Relaxed structures from a DFT study of these cases:
- tricarbonyl(2,3-dimethylbutadiene)ruthenium adsorbed on a full inhibitor layer of acetic acid (bound by AcOH → C2H3O2* + ½ H2; 7.6 per nm²) on bare Ru(0001)
- the reaction [C2H3O2]* + Ru(dmbd)(CO)3 → [C2H3O2]Ru(dmbd)(CO)2* + CO (Ru(dmbd)(CO)3 = tricarbonyl(2,3-dimethylbutadiene)ruthenium) at a full inhibitor layer of acetic acid (bound by AcOH → C2H3O2* + ½ H2; 7.6 per nm²) on bare Ru(0001)
- the reaction Ru(dmbd)(CO)3 → C9H9O3Ru* + H* (by C-H scission; Ru(dmbd)(CO)3 = tricarbonyl(2,3-dimethylbutadiene)ruthenium) at a full inhibitor layer of acetic acid (bound by AcOH → C2H3O2* + ½ H2; 7.6 per nm²) on bare Ru(0001)
- the reaction Ru(dmbd)(CO)3 → Ru(dmbd)(CO)2* + CO* (Ru(dmbd)(CO)3 = tricarbonyl(2,3-dimethylbutadiene)ruthenium) at a full inhibitor layer of acetic acid (bound by AcOH → C2H3O2* + ½ H2; 7.6 per nm²) on bare Ru(0001)
- tricarbonyl(2,3-dimethylbutadiene)ruthenium adsorbed on a full inhibitor layer of acetic acid (bound by AcOH → C2H3O2* + ½ H2; 7.6 per nm²), less one molecule per cell, on bare Ru(0001)
- the reaction Ru(dmbd)(CO)3 → Ru(dmbd)(CO)2* + CO* (Ru(dmbd)(CO)3 = tricarbonyl(2,3-dimethylbutadiene)ruthenium) at a full inhibitor layer of acetic acid (bound by AcOH → C2H3O2* + ½ H2; 7.6 per nm²), less one molecule per cell, on bare Ru(0001)
- the reaction Ru(dmbd)(CO)3 → C9H9O3Ru* + H* (by C-H scission; Ru(dmbd)(CO)3 = tricarbonyl(2,3-dimethylbutadiene)ruthenium) at a full inhibitor layer of acetic acid (bound by AcOH → C2H3O2* + ½ H2; 7.6 per nm²), less one molecule per cell, on bare Ru(0001)
- the reaction [C2H3O2]* + Ru(dmbd)(CO)3 → [C2H3O2]Ru(dmbd)(CO)2* + CO (Ru(dmbd)(CO)3 = tricarbonyl(2,3-dimethylbutadiene)ruthenium) at a full inhibitor layer of acetic acid (bound by AcOH → C2H3O2* + ½ H2; 7.6 per nm²), less one molecule per cell, on bare Ru(0001)

They can include metastable forms and reference structures, such as a clean host or a free molecule. Learned potentials proposed many of the starting structures, and made any amorphous part.

A slab (C33H46O27Ru101), relaxed in r2SCAN+rVV10 with the first 50 atoms held:
207
Lattice="13.485 0 0 -6.7425 11.6784 0 0 0 32.5" pbc="T T F"
Ru 0 1.557 6
Ru 2.697 1.557 6
Ru 5.394 1.557 6
Ru 8.091 1.557 6
Ru 10.788 1.557 6
Ru -1.349 3.893 6
Ru 1.348 3.893 6
Ru 4.045 3.893 6
Ru 6.742 3.893 6
Ru 9.439 3.893 6
Ru -2.697 6.229 6
Ru 0 6.229 6
Ru 2.697 6.229 6
Ru 5.394 6.229 6
Ru 8.091 6.229 6
Ru -4.046 8.564 6
Ru -1.349 8.564 6
Ru 1.348 8.564 6
Ru 4.045 8.564 6
Ru 6.742 8.564 6
Ru -5.394 10.9 6
Ru -2.697 10.9 6
Ru 0 10.9 6
Ru 2.697 10.9 6
Ru 5.394 10.9 6
Ru 1.348 0.779 8.126
Ru 4.045 0.779 8.126
Ru 6.742 0.779 8.126
Ru 9.439 0.779 8.126
Ru 12.136 0.779 8.126
Ru 0 3.114 8.126
Ru 2.697 3.114 8.126
Ru 5.394 3.114 8.126
Ru 8.091 3.114 8.126
Ru 10.788 3.114 8.126
Ru -1.349 5.45 8.126
Ru 1.348 5.45 8.126
Ru 4.045 5.45 8.126
Ru 6.742 5.45 8.126
Ru 9.439 5.45 8.126
Ru -2.697 7.786 8.126
Ru 0 7.786 8.126
Ru 2.697 7.786 8.126
Ru 5.394 7.786 8.126
Ru 8.091 7.786 8.126
Ru -4.046 10.121 8.126
Ru -1.349 10.121 8.126
Ru 1.348 10.121 8.126
Ru 4.045 10.121 8.126
Ru 6.742 10.121 8.126
Ru 0.004 1.562 10.247
Ru 4.049 3.887 10.245
Ru 2.686 6.225 10.241
Ru 5.389 6.223 10.245
Ru 4.044 8.568 10.242
Ru 6.748 8.566 10.25
Ru 5.401 10.907 10.25
Ru 2.703 1.551 10.256
Ru 5.4 1.554 10.261
Ru 8.09 1.555 10.257
Ru 10.792 1.561 10.261
Ru -1.348 3.893 10.257
Ru 1.35 3.896 10.252
Ru 6.747 3.894 10.259
Ru 9.443 3.888 10.266
Ru -2.705 6.229 10.252
Ru -0.005 6.231 10.252
Ru 8.092 6.221 10.253
Ru -4.043 8.56 10.253
Ru -1.35 8.567 10.257
Ru 1.35 8.566 10.252
Ru -5.403 10.895 10.261
Ru -2.696 10.899 10.262
Ru -0.005 10.899 10.26
Ru 2.696 10.905 10.255
Ru 5.393 7.781 12.234
Ru 1.352 0.751 12.284
Ru 4.075 0.794 12.306
Ru 6.776 0.752 12.304
Ru 9.484 0.795 12.309
Ru 12.143 0.778 12.287
Ru 0.036 3.114 12.293
Ru 2.678 3.12 12.287
Ru 5.395 3.093 12.292
Ru 8.097 3.12 12.297
Ru 10.822 3.14 12.31
Ru -1.371 5.446 12.284
Ru 4.036 5.444 12.263
Ru 9.398 5.439 12.311
Ru 1.335 5.482 12.292
Ru 6.685 5.472 12.303
Ru -2.693 7.795 12.298
Ru 0.023 7.774 12.289
Ru 2.735 7.801 12.283
Ru 8.085 7.785 12.277
Ru -4.065 10.145 12.302
Ru -1.369 10.095 12.307
Ru 1.339 10.135 12.291
Ru 4.046 10.104 12.274
Ru 6.725 10.073 12.309
O 1.391 0.581 14.338
O 12.018 0.753 14.33
O 8.121 3.289 14.343
O -1.456 5.336 14.339
O 4.101 5.461 14.303
O 0.179 7.638 14.347
O 7.975 7.842 14.323
O 4.01 9.935 14.336
O 6.937 0.555 14.365
O 9.772 0.846 14.383
O 4.223 0.965 14.385
O 5.334 2.915 14.353
O 0.259 3.1 14.355
O 2.499 3.148 14.352
O 11.009 3.342 14.399
O 9.128 5.3 14.381
O 6.335 5.622 14.414
O 1.298 5.697 14.358
O -2.631 7.95 14.351
O 3 7.94 14.375
O 6.65 9.654 14.408
O -1.488 9.885 14.368
O 1.265 10.264 14.357
O -4.172 10.359 14.391
C 10.911 0.823 14.927
C 4.821 1.925 14.942
C 1.38 3.107 14.929
C -1.945 4.348 14.944
C 8.543 4.323 14.928
C 5.187 5.528 14.931
C 0.791 6.701 14.925
C 7.29 8.698 14.935
C -2.074 8.918 14.933
C 3.51 8.95 14.934
C 0.711 11.237 14.939
C -4.762 11.327 14.944
C 10.983 0.868 16.427
C 4.958 1.908 16.438
C 1.38 3.104 16.429
C 8.34 4.347 16.416
C -1.892 4.419 16.444
C 5.032 5.556 16.427
C 0.913 6.801 16.419
C 7.211 8.502 16.425
C -2.089 8.916 16.434
C 3.58 8.986 16.434
C 0.661 11.209 16.437
C -4.807 11.391 16.443
H 7.33 4.002 16.626
H 6.587 7.627 16.609
H 11.875 1.418 16.724
H 6.002 2.095 16.689
H -0.85 4.479 16.75
H 4.406 4.718 16.727
H 4.489 6.464 16.692
H 1 7.847 16.703
H 4.609 9.182 16.733
H 8.049 0.317 16.832
H 2.558 0.543 16.773
H 10.089 1.329 16.845
H 0.529 2.54 16.807
H 2.306 2.692 16.817
H 1.305 4.136 16.775
H -2.395 5.332 16.765
H 8.504 5.346 16.817
H 1.783 6.243 16.764
H -2.835 8.214 16.803
H 8.204 8.275 16.81
H -1.104 8.613 16.793
H 2.968 9.811 16.796
H -2.285 9.921 16.805
H 0.976 10.242 16.818
H -0.355 11.407 16.767
H 4.33 11.528 16.804
H -5.831 11.6 16.754
H 4.642 0.953 16.85
H 4.358 2.706 16.876
H 9.028 3.642 16.884
H 11.136 3.552 16.907
H 5.986 5.527 16.946
H 0.013 6.398 16.886
H 3.227 8.062 16.881
H 6.791 9.367 16.931
H -4.449 10.471 16.894
H 5.265 7.518 18.522
O 3.022 4.597 19.003
O 1.217 8.985 19.205
H 6.271 5.598 19.471
C 5.02 7.943 19.488
H 4.995 9.026 19.499
C 3.101 5.58 19.589
C 1.967 8.286 19.716
C 6.382 6.023 20.47
H 7.425 6.336 20.575
Ru 3.268 7.194 20.599
C 5.485 7.213 20.634
H 6.193 5.239 21.201
H 4.331 9.641 21.262
C 4.999 7.653 21.9
C 4.105 8.78 21.878
C 2.17 6.503 21.999
H 3.619 9.025 22.816
O 1.532 6.117 22.871
H 5.473 5.892 23.076
C 5.349 6.968 23.187
H 6.288 7.375 23.574
H 4.581 7.151 23.938

A slab (C24H36O24Ru100), relaxed in r2SCAN+rVV10 with the first 50 atoms held:
184
Lattice="13.485 0 0 -6.7425 11.6784 0 0 0 25" pbc="T T F"
Ru 0 1.557 6
Ru 2.697 1.557 6
Ru 5.394 1.557 6
Ru 8.091 1.557 6
Ru 10.788 1.557 6
Ru -1.349 3.893 6
Ru 1.348 3.893 6
Ru 4.045 3.893 6
Ru 6.742 3.893 6
Ru 9.439 3.893 6
Ru -2.697 6.229 6
Ru 0 6.229 6
Ru 2.697 6.229 6
Ru 5.394 6.229 6
Ru 8.091 6.229 6
Ru -4.046 8.564 6
Ru -1.349 8.564 6
Ru 1.348 8.564 6
Ru 4.045 8.564 6
Ru 6.742 8.564 6
Ru -5.394 10.9 6
Ru -2.697 10.9 6
Ru 0 10.9 6
Ru 2.697 10.9 6
Ru 5.394 10.9 6
Ru 1.348 0.779 8.126
Ru 4.045 0.779 8.126
Ru 6.742 0.779 8.126
Ru 9.439 0.779 8.126
Ru 12.136 0.779 8.126
Ru 0 3.114 8.126
Ru 2.697 3.114 8.126
Ru 5.394 3.114 8.126
Ru 8.091 3.114 8.126
Ru 10.788 3.114 8.126
Ru -1.349 5.45 8.126
Ru 1.348 5.45 8.126
Ru 4.045 5.45 8.126
Ru 6.742 5.45 8.126
Ru 9.439 5.45 8.126
Ru -2.697 7.786 8.126
Ru 0 7.786 8.126
Ru 2.697 7.786 8.126
Ru 5.394 7.786 8.126
Ru 8.091 7.786 8.126
Ru -4.046 10.121 8.126
Ru -1.349 10.121 8.126
Ru 1.348 10.121 8.126
Ru 4.045 10.121 8.126
Ru 6.742 10.121 8.126
Ru 0.004 1.562 10.247
Ru 4.049 3.888 10.246
Ru 2.687 6.225 10.242
Ru 5.389 6.223 10.246
Ru 4.044 8.568 10.243
Ru 5.401 10.907 10.25
Ru 2.703 1.551 10.256
Ru 5.4 1.554 10.261
Ru 8.09 1.555 10.256
Ru 10.792 1.561 10.261
Ru -1.348 3.893 10.257
Ru 1.351 3.896 10.252
Ru 6.747 3.894 10.259
Ru 9.443 3.888 10.266
Ru -2.705 6.229 10.252
Ru -0.004 6.231 10.252
Ru 8.092 6.221 10.253
Ru -4.043 8.56 10.253
Ru -1.35 8.567 10.257
Ru 1.35 8.566 10.251
Ru 6.748 8.566 10.25
Ru -5.403 10.895 10.26
Ru -2.696 10.899 10.262
Ru -0.005 10.899 10.26
Ru 2.696 10.905 10.255
Ru 5.393 7.782 12.234
Ru 1.352 0.751 12.284
Ru 4.075 0.794 12.305
Ru 6.776 0.752 12.304
Ru 9.484 0.795 12.309
Ru 12.143 0.778 12.287
Ru 0.037 3.114 12.294
Ru 2.679 3.12 12.287
Ru 5.395 3.093 12.292
Ru 8.097 3.12 12.296
Ru 10.822 3.14 12.309
Ru -1.371 5.446 12.284
Ru 4.037 5.444 12.266
Ru 9.398 5.439 12.31
Ru 1.334 5.482 12.292
Ru 6.684 5.472 12.305
Ru -2.694 7.795 12.296
Ru 0.023 7.774 12.288
Ru 2.735 7.801 12.284
Ru 8.085 7.785 12.278
Ru -4.065 10.145 12.301
Ru -1.369 10.095 12.306
Ru 1.339 10.135 12.29
Ru 4.046 10.104 12.275
Ru 6.725 10.073 12.309
O 1.392 0.582 14.338
O 12.018 0.754 14.329
O 8.122 3.287 14.341
O -1.456 5.336 14.338
O 4.103 5.461 14.308
O 0.177 7.641 14.345
O 7.972 7.841 14.324
O -2.633 7.95 14.35
O 4.012 9.935 14.336
O 6.938 0.553 14.366
O 9.772 0.846 14.382
O 4.225 0.963 14.384
O 5.335 2.913 14.352
O 0.261 3.102 14.357
O 2.502 3.149 14.353
O 11.01 3.342 14.397
O 9.129 5.299 14.379
O 6.336 5.622 14.416
O 1.296 5.699 14.359
O 3.001 7.941 14.376
O 6.65 9.655 14.407
O -1.49 9.885 14.368
O 1.265 10.263 14.358
O -4.173 10.359 14.391
C 10.911 0.824 14.927
C 4.824 1.923 14.94
C 1.383 3.109 14.93
C -1.945 4.348 14.944
C 8.545 4.321 14.926
C 5.189 5.53 14.937
C 0.788 6.703 14.924
C 7.287 8.698 14.936
C -2.078 8.919 14.931
C 3.513 8.949 14.934
C 0.711 11.235 14.939
C -4.762 11.328 14.943
C 10.984 0.87 16.426
C 4.963 1.906 16.436
C 1.383 3.105 16.432
C 8.343 4.344 16.414
C -1.892 4.418 16.443
C 5.04 5.561 16.434
C 0.907 6.801 16.418
C 7.209 8.507 16.427
C -2.095 8.916 16.433
C 3.583 8.986 16.435
C 0.661 11.209 16.438
C -4.805 11.392 16.442
H 7.333 4 16.625
H 6.583 7.636 16.621
H 11.875 1.419 16.723
H 6.006 2.094 16.687
H -0.851 4.478 16.749
H 4.409 4.726 16.735
H 4.507 6.473 16.704
H 0.994 7.847 16.704
H 4.611 9.178 16.739
H 8.047 0.319 16.833
H 2.562 0.542 16.771
H 4.645 0.952 16.849
H 10.09 1.33 16.845
H 0.532 2.541 16.809
H 2.309 2.69 16.814
H 1.305 4.137 16.775
H -2.396 5.331 16.766
H 8.508 5.342 16.817
H 1.776 6.244 16.764
H -2.841 8.214 16.801
H 8.203 8.279 16.809
H -1.11 8.61 16.789
H 2.974 9.815 16.792
H -2.29 9.921 16.803
H 0.979 10.242 16.817
H -0.356 11.405 16.766
H 4.332 11.529 16.804
H -5.828 11.602 16.755
H 4.364 2.705 16.87
H 9.031 3.639 16.881
H 11.136 3.551 16.906
H 0.005 6.397 16.881
H 3.224 8.063 16.879
H 6.794 9.377 16.928
H -4.448 10.472 16.894
H 5.992 5.525 16.954

A slab (C33H46O27Ru101), relaxed in r2SCAN+rVV10 with the first 50 atoms held:
207
Lattice="13.485 0 0 -6.7425 11.6784 0 0 0 32.5" pbc="T T F"
Ru 0 1.557 6
Ru 2.697 1.557 6
Ru 5.394 1.557 6
Ru 8.091 1.557 6
Ru 10.788 1.557 6
Ru -1.349 3.893 6
Ru 1.348 3.893 6
Ru 4.045 3.893 6
Ru 6.742 3.893 6
Ru 9.439 3.893 6
Ru -2.697 6.229 6
Ru 0 6.229 6
Ru 2.697 6.229 6
Ru 5.394 6.229 6
Ru 8.091 6.229 6
Ru -4.046 8.564 6
Ru -1.349 8.564 6
Ru 1.348 8.564 6
Ru 4.045 8.564 6
Ru 6.742 8.564 6
Ru -5.394 10.9 6
Ru -2.697 10.9 6
Ru 0 10.9 6
Ru 2.697 10.9 6
Ru 5.394 10.9 6
Ru 1.348 0.779 8.126
Ru 4.045 0.779 8.126
Ru 6.742 0.779 8.126
Ru 9.439 0.779 8.126
Ru 12.136 0.779 8.126
Ru 0 3.114 8.126
Ru 2.697 3.114 8.126
Ru 5.394 3.114 8.126
Ru 8.091 3.114 8.126
Ru 10.788 3.114 8.126
Ru -1.349 5.45 8.126
Ru 1.348 5.45 8.126
Ru 4.045 5.45 8.126
Ru 6.742 5.45 8.126
Ru 9.439 5.45 8.126
Ru -2.697 7.786 8.126
Ru 0 7.786 8.126
Ru 2.697 7.786 8.126
Ru 5.394 7.786 8.126
Ru 8.091 7.786 8.126
Ru -4.046 10.121 8.126
Ru -1.349 10.121 8.126
Ru 1.348 10.121 8.126
Ru 4.045 10.121 8.126
Ru 6.742 10.121 8.126
Ru 0.004 1.561 10.246
Ru 8.089 1.556 10.249
Ru 1.35 3.898 10.249
Ru -2.705 6.231 10.247
Ru 1.35 8.565 10.246
Ru 4.047 8.567 10.241
Ru 5.403 10.908 10.248
Ru 2.703 1.551 10.255
Ru 5.397 1.558 10.259
Ru 10.793 1.561 10.258
Ru -1.348 3.893 10.254
Ru 4.051 3.892 10.252
Ru 6.744 3.902 10.261
Ru 9.444 3.888 10.261
Ru -0.001 6.229 10.251
Ru 2.692 6.224 10.252
Ru 5.391 6.223 10.263
Ru 8.082 6.218 10.262
Ru -4.045 8.558 10.254
Ru -1.351 8.568 10.255
Ru 6.745 8.563 10.252
Ru -5.402 10.893 10.259
Ru -2.696 10.9 10.262
Ru -0.006 10.899 10.256
Ru 2.695 10.905 10.251
Ru 5.391 7.779 12.246
Ru 1.352 0.746 12.282
Ru 4.076 0.794 12.309
Ru 6.775 0.752 12.295
Ru 9.483 0.797 12.3
Ru 12.142 0.779 12.292
Ru 0.038 3.113 12.288
Ru 2.675 3.114 12.281
Ru 5.398 3.093 12.29
Ru 8.099 3.122 12.285
Ru 10.827 3.138 12.307
Ru -1.371 5.446 12.28
Ru 4.03 5.447 12.289
Ru 9.406 5.437 12.301
Ru 1.338 5.482 12.297
Ru -2.692 7.796 12.295
Ru 0.022 7.773 12.283
Ru 2.729 7.811 12.271
Ru 8.085 7.786 12.283
Ru -4.064 10.144 12.301
Ru -1.368 10.095 12.306
Ru 1.334 10.137 12.289
Ru 4.047 10.109 12.266
Ru 6.727 10.067 12.311
Ru 6.672 5.471 12.355
H 4.057 4.741 14.196
O 1.384 0.571 14.331
O 6.949 0.572 14.346
O 12.006 0.747 14.338
O 5.364 2.897 14.327
O 0.257 3.086 14.346
O 2.492 3.106 14.336
O 8.156 3.282 14.308
O -1.434 5.327 14.327
O 9.195 5.278 14.343
O 0.167 7.637 14.33
O 8.01 7.855 14.319
O -2.622 7.952 14.342
O 2.947 7.997 14.335
O 4.023 9.949 14.321
O 9.762 0.847 14.357
O 4.232 0.963 14.39
O 11.042 3.329 14.391
O 1.313 5.713 14.369
O 6.652 9.638 14.395
O -1.482 9.888 14.361
O 1.272 10.281 14.357
O -4.164 10.361 14.384
O 6.473 5.61 14.48
C 10.891 0.798 14.924
C 4.838 1.924 14.938
C 1.375 3.071 14.925
C -1.889 4.324 14.938
C 8.626 4.295 14.9
H 3.732 6.363 14.939
C 0.793 6.722 14.928
C 7.315 8.701 14.939
C -2.066 8.92 14.927
C 3.55 8.951 14.913
C -4.756 11.327 14.941
C 0.754 11.277 14.932
C 4.18 5.384 15.092
C 5.623 5.515 15.429
H 3.616 4.874 15.871
C 10.896 0.787 16.423
C 4.998 1.958 16.425
C 1.389 3.06 16.419
C 8.552 4.259 16.386
C -1.759 4.365 16.431
C 0.932 6.86 16.412
C 7.262 8.532 16.427
C 3.77 8.83 16.383
C -2.078 8.916 16.426
C 0.766 11.312 16.43
C -4.782 11.401 16.437
H 6.066 2.03 16.628
O 5.99 5.589 16.632
H 4.064 7.808 16.627
H 9.272 3.522 16.74
H 7.557 3.949 16.689
H -0.72 4.549 16.681
H 6.714 7.614 16.65
H 0.985 7.917 16.666
H 4.539 9.521 16.71
H 2.583 0.558 16.751
H 7.888 0.598 16.767
H 11.905 0.931 16.804
H 10.229 1.563 16.796
H 0.553 2.478 16.801
H 2.331 2.676 16.798
H 4.542 2.861 16.837
H 1.291 4.085 16.776
H -2.35 5.198 16.814
H 8.768 5.235 16.808
H 1.818 6.345 16.771
H -2.793 8.184 16.798
H 8.276 8.381 16.798
H -1.081 8.655 16.781
H -2.315 9.912 16.796
H 1.377 10.51 16.835
H -0.256 11.202 16.791
H 3.768 11.509 16.775
H -5.801 11.604 16.764
H 4.593 1.07 16.904
H 11.408 3.436 16.892
H 0.054 6.44 16.907
H 2.85 9.029 16.932
H 6.794 9.379 16.92
H -4.416 10.487 16.891
H 6.446 3.013 18.598
C 3.406 5.177 18.592
O 2.308 4.901 18.847
Ru 5.2 5.661 18.776
H 8.674 3.84 18.902
C 4.983 7.519 18.895
H 8.781 5.592 19.116
O 4.865 8.629 19.206
C 6.034 3.692 19.337
C 8.417 4.664 19.561
C 6.943 4.684 19.848
H 5.325 3.218 20.01
H 8.962 4.521 20.5
C 6.384 5.707 20.645
H 8.018 7.13 20.553
C 4.961 5.606 20.878
O -0.339 2.594 21.235
H 4.545 4.656 21.201
C 7.2 6.831 21.208
H 4.494 6.457 21.365
H 6.575 7.704 21.4
C -0.205 1.628 21.798
H 7.637 6.524 22.165

A slab (C32H46O26Ru101), relaxed in r2SCAN+rVV10 with the first 50 atoms held:
205
Lattice="13.485 0 0 -6.7425 11.6784 0 0 0 32.5" pbc="T T F"
Ru 0 1.557 6
Ru 2.697 1.557 6
Ru 5.394 1.557 6
Ru 8.091 1.557 6
Ru 10.788 1.557 6
Ru -1.349 3.893 6
Ru 1.348 3.893 6
Ru 4.045 3.893 6
Ru 6.742 3.893 6
Ru 9.439 3.893 6
Ru -2.697 6.229 6
Ru 0 6.229 6
Ru 2.697 6.229 6
Ru 5.394 6.229 6
Ru 8.091 6.229 6
Ru -4.046 8.564 6
Ru -1.349 8.564 6
Ru 1.348 8.564 6
Ru 4.045 8.564 6
Ru 6.742 8.564 6
Ru -5.394 10.9 6
Ru -2.697 10.9 6
Ru 0 10.9 6
Ru 2.697 10.9 6
Ru 5.394 10.9 6
Ru 1.348 0.779 8.126
Ru 4.045 0.779 8.126
Ru 6.742 0.779 8.126
Ru 9.439 0.779 8.126
Ru 12.136 0.779 8.126
Ru 0 3.114 8.126
Ru 2.697 3.114 8.126
Ru 5.394 3.114 8.126
Ru 8.091 3.114 8.126
Ru 10.788 3.114 8.126
Ru -1.349 5.45 8.126
Ru 1.348 5.45 8.126
Ru 4.045 5.45 8.126
Ru 6.742 5.45 8.126
Ru 9.439 5.45 8.126
Ru -2.697 7.786 8.126
Ru 0 7.786 8.126
Ru 2.697 7.786 8.126
Ru 5.394 7.786 8.126
Ru 8.091 7.786 8.126
Ru -4.046 10.121 8.126
Ru -1.349 10.121 8.126
Ru 1.348 10.121 8.126
Ru 4.045 10.121 8.126
Ru 6.742 10.121 8.126
Ru 0.004 1.561 10.246
Ru 8.089 1.555 10.249
Ru 1.35 3.898 10.25
Ru -2.704 6.231 10.248
Ru 1.35 8.565 10.247
Ru 4.048 8.567 10.241
Ru 5.403 10.907 10.248
Ru 2.703 1.551 10.255
Ru 5.397 1.558 10.259
Ru 10.793 1.561 10.258
Ru -1.348 3.893 10.254
Ru 4.051 3.891 10.251
Ru 6.743 3.902 10.261
Ru 9.444 3.888 10.261
Ru -0.001 6.229 10.252
Ru 2.691 6.223 10.251
Ru 5.391 6.223 10.262
Ru 8.082 6.219 10.262
Ru -4.045 8.558 10.254
Ru -1.35 8.567 10.255
Ru 6.745 8.563 10.252
Ru -5.402 10.893 10.259
Ru -2.696 10.9 10.262
Ru -0.006 10.899 10.256
Ru 2.695 10.905 10.251
Ru 5.391 7.779 12.246
Ru 1.352 0.745 12.282
Ru 4.076 0.794 12.309
Ru 6.775 0.752 12.295
Ru 9.483 0.797 12.3
Ru 12.142 0.779 12.292
Ru 0.038 3.113 12.289
Ru 2.674 3.114 12.281
Ru 5.398 3.093 12.29
Ru 8.099 3.122 12.284
Ru 10.827 3.138 12.308
Ru -1.371 5.445 12.281
Ru 4.03 5.448 12.288
Ru 9.406 5.437 12.301
Ru 1.338 5.482 12.297
Ru -2.692 7.796 12.296
Ru 0.022 7.773 12.284
Ru 2.729 7.811 12.271
Ru 8.085 7.786 12.284
Ru -4.064 10.144 12.301
Ru -1.368 10.095 12.305
Ru 1.334 10.137 12.29
Ru 4.047 10.108 12.266
Ru 6.727 10.068 12.311
Ru 6.672 5.471 12.352
H 4.059 4.739 14.197
O 1.384 0.57 14.331
O 6.949 0.572 14.345
O 12.006 0.747 14.338
O 5.365 2.897 14.327
O 0.256 3.085 14.346
O 2.49 3.105 14.336
O 8.155 3.281 14.306
O -1.435 5.326 14.328
O 9.193 5.278 14.343
O 0.169 7.635 14.333
O 8.007 7.857 14.321
O -2.621 7.952 14.342
O 2.948 7.994 14.335
O 4.022 9.947 14.322
O 9.762 0.846 14.357
O 4.232 0.963 14.39
O 11.041 3.329 14.392
O 1.314 5.711 14.369
O 6.652 9.643 14.394
O -1.481 9.887 14.36
O 1.272 10.281 14.358
O -4.162 10.362 14.383
O 6.474 5.61 14.473
C 10.892 0.798 14.924
C 4.838 1.924 14.938
C 1.374 3.069 14.925
C -1.892 4.324 14.939
C 8.624 4.294 14.899
H 3.727 6.356 14.947
C 0.795 6.719 14.929
C 7.313 8.705 14.94
C -2.066 8.92 14.927
C 3.548 8.949 14.914
C -4.754 11.327 14.941
C 0.752 11.277 14.932
C 4.183 5.38 15.094
C 5.626 5.518 15.425
H 3.627 4.864 15.875
C 10.899 0.786 16.423
C 4.999 1.958 16.425
C 1.388 3.058 16.419
C 8.546 4.258 16.384
C -1.767 4.368 16.433
C 0.936 6.856 16.414
C 7.256 8.539 16.428
C 3.762 8.831 16.385
C -2.076 8.916 16.426
C 0.76 11.313 16.431
C -4.777 11.4 16.437
H 6.067 2.02 16.627
O 5.998 5.601 16.625
H 4.008 7.801 16.644
H 2.589 0.557 16.749
H 9.265 3.521 16.74
H 7.55 3.947 16.684
H -0.729 4.558 16.686
H 6.693 7.63 16.653
H 1.005 7.912 16.668
H 4.56 9.492 16.704
H 7.896 0.593 16.767
H 11.904 0.957 16.803
H 10.211 1.543 16.799
H 0.556 2.473 16.805
H 2.332 2.678 16.797
H 4.551 2.865 16.837
H 1.287 4.082 16.776
H -2.363 5.199 16.812
H 8.76 5.234 16.807
H 1.817 6.33 16.771
H -2.797 8.191 16.799
H 8.267 8.372 16.801
H -1.08 8.646 16.78
H -2.303 9.914 16.796
H 1.357 10.501 16.839
H -0.265 11.22 16.788
H 3.799 11.496 16.773
H -5.796 11.606 16.767
H 4.587 1.074 16.904
H 11.403 3.438 16.897
H 0.055 6.448 16.91
H 2.852 9.084 16.929
H 6.802 9.394 16.919
H -4.411 10.486 16.89
H 6.517 3.032 18.565
C 3.434 5.14 18.587
O 2.339 4.857 18.849
Ru 5.221 5.653 18.768
H 8.741 3.873 18.904
C 4.96 7.506 18.896
H 8.821 5.628 19.102
O 4.815 8.609 19.217
C 6.094 3.696 19.312
C 8.464 4.7 19.552
C 6.988 4.7 19.828
H 5.398 3.2 19.982
H 9.002 4.575 20.498
H 8.012 7.174 20.509
C 6.413 5.715 20.625
C 4.996 5.58 20.871
H 4.606 4.618 21.19
C 7.207 6.861 21.174
H 4.511 6.417 21.364
H 6.562 7.719 21.363
H 7.659 6.575 22.131
